Relaxed structures from a DFT study of the aqueous half-reaction [MoF2(OH)2(H2O)2] + H⁺ + e⁻ ⇌ [MoF2(OH)(H2O)3]

They can include metastable forms and fragments. Learned potentials proposed many of the starting structures.

A dissolved species (2 F, 7 H, 1 Mo and 4 O atoms, quartet), relaxed in B3LYP-D4 in a continuum of water:
14
pbc="F F F"
Mo 0.015 0.179 -0.705
F -1.347 0.493 -2.152
F 1.392 1.364 -1.575
O -1.487 -1.055 0.376
O 0.659 -1.521 -1.618
O -0.781 2.018 0.33
O 1.43 -0.089 0.981
H 1.348 -0.912 1.491
H 1.458 -1.892 -1.215
H -1.738 2.047 0.491
H -1.621 -0.861 1.318
H -1.339 -2.015 0.321
H 2.376 0.002 0.776
H -0.366 2.243 1.18

A dissolved species (2 F, 7 H, 1 Mo and 4 O atoms, quartet), relaxed in B3LYP-D4 in a continuum of water:
14
pbc="F F F"
Mo 0.287 -0.477 -0.517
F 2.162 -1.196 -0.378
F -0.367 -2.076 -1.548
O -1.802 0.297 -0.507
O -0.146 -1.592 1.393
O 0.973 1.297 0.635
O 0.592 0.542 -2.25
H -0.891 -1.279 1.932
H 0.364 2.054 0.66
H -1.986 0.973 -1.182
H 1.11 1.353 -2.135
H -2.128 0.665 0.331
H 1.234 1.14 1.558
H 0.598 -1.7 2.009

A dissolved species (2 F, 7 H, 1 Mo and 4 O atoms, quartet), relaxed in B3LYP-D4 in a continuum of water:
14
pbc="F F F"
Mo 0.571 -0.147 0.122
F 1.119 -1.661 -1.156
F 2.428 -0.011 0.882
O 0.073 -1.641 1.641
O 1.116 1.32 -1.408
O -0.046 1.363 1.376
O -1.48 -0.329 -0.691
H -0.381 -2.441 1.328
H -0.457 -1.308 2.386
H 0.855 1.122 -2.324
H 0.81 2.227 -1.234
H -0.968 1.631 1.251
H -2.076 0.424 -0.539
H -1.565 -0.549 -1.634

A dissolved species (2 F, 7 H, 1 Mo and 4 O atoms, quartet), relaxed in B3LYP-D4 in a continuum of water:
14
pbc="F F F"
Mo -0.106 0.006 -0.59
F -2.121 -0.304 -0.851
F 0.23 -0.031 -2.573
O 0.204 -2.159 -0.51
O 1.902 0.318 -0.267
O -0.475 0.084 1.592
O -0.443 2.165 -0.709
H -0.502 -2.692 -0.106
H 1.033 -2.449 -0.092
H 2.148 0.4 0.666
H 0.29 -0.096 2.165
H -1.2 -0.464 1.938
H 0.288 2.717 -0.381
H -1.248 2.506 -0.284

A dissolved species with 12 outer waters (2 F, 31 H, 1 Mo and 16 O atoms, quartet), relaxed in B3LYP-D4 in a continuum of water:
50
pbc="F F F"
Mo -0.553 -0.52 -0.342
F 0.923 -1.812 -0.909
F -1.898 -1.563 -1.466
O -2.17 0.784 0.362
O -0.946 -1.863 1.387
O 0.904 0.529 0.881
O -0.093 0.832 -1.837
H -1.879 -1.765 1.698
H 0.967 1.498 0.73
H -2.878 0.98 -0.31
H -0.827 1.008 -2.463
H -1.897 1.666 0.751
H 0.887 0.311 1.845
H -0.377 -1.589 2.151
O -3.534 -1.117 1.857
H -3.182 -0.268 1.509
H -3.911 -0.918 2.727
O -4.465 -1.593 -0.819
H -4.401 -1.534 0.155
H -3.519 -1.684 -1.095
O 3.127 -2.055 2.838
H 3.895 -1.629 3.249
H 3.243 -1.914 1.86
O 0.676 2.918 -0.414
H 1.359 3.459 -0.836
H 0.387 2.223 -1.082
O -1.424 3.169 1.278
H -0.619 3.255 0.711
H -1.092 3.136 2.188
O 3.97 0.827 -0.684
H 3.375 0.852 -1.48
H 3.575 1.456 -0.061
O 5.014 -3.632 -0.885
H 5.558 -3.927 -0.14
H 4.419 -2.942 -0.503
O 2.339 0.723 -2.856
H 2.431 1.478 -3.455
H 1.392 0.764 -2.521
O 3.333 -1.718 0.153
H 3.623 -0.805 -0.093
H 2.423 -1.791 -0.232
O -2.324 1.271 -3.543
H -2.378 2.165 -3.912
H -3.037 1.232 -2.865
O -4.134 1.02 -1.457
H -4.89 1.603 -1.29
H -4.444 0.093 -1.276
O 0.785 -0.795 3.197
H 1.668 -1.259 3.183
H 0.601 -0.563 4.119

A dissolved species with 12 outer waters (2 F, 31 H, 1 Mo and 16 O atoms, quartet), relaxed in B3LYP-D4 in a continuum of water:
50
pbc="F F F"
Mo 0.963 0.14 -0.794
F 2.937 -0.388 -0.899
F 0.437 -1.359 -2.087
O -1.141 0.705 -0.612
O 0.739 -1.317 0.822
O 1.504 1.752 0.559
O 1.133 1.468 -2.383
H -0.17 -1.565 1.147
H 1.165 2.654 0.307
H -1.313 1.571 -1.067
H 1.978 1.939 -2.425
H -1.455 0.795 0.326
H 1.22 1.623 1.511
H 1.3 -1.198 1.631
O 2.321 -0.876 2.964
H 3.147 -0.648 2.458
H 2.547 -1.621 3.54
O -0.669 -3.69 -1.66
H -0.076 -4.186 -1.076
H -0.219 -2.816 -1.801
O 4.335 -0.155 1.326
H 3.863 -0.255 0.459
H 5.094 -0.755 1.276
O -1.952 2.891 -4.628
H -1.268 2.187 -4.769
H -2.802 2.441 -4.738
O -0.989 3.003 -2.013
H -1.464 3.093 -2.87
H -0.142 2.521 -2.248
O -2.967 -3.073 -0.34
H -3.46 -3.888 -0.164
H -2.162 -3.357 -0.847
O 0.532 4.199 -0.082
H 0.024 4.558 0.662
H -0.138 3.968 -0.767
O -1.682 -1.965 1.771
H -2.217 -2.406 1.062
H -1.629 -2.591 2.532
O -1.827 0.682 1.998
H -1.907 -0.308 2.022
H -2.671 1.034 2.316
O 0.021 0.994 -4.763
H 0.686 1.122 -5.456
H 0.504 1.143 -3.899
O 0.658 1.35 3.056
H 1.157 0.52 3.21
H -0.255 1.076 2.81
O -1.494 -3.688 3.912
H -1.577 -3.217 4.757
H -0.618 -4.106 3.954
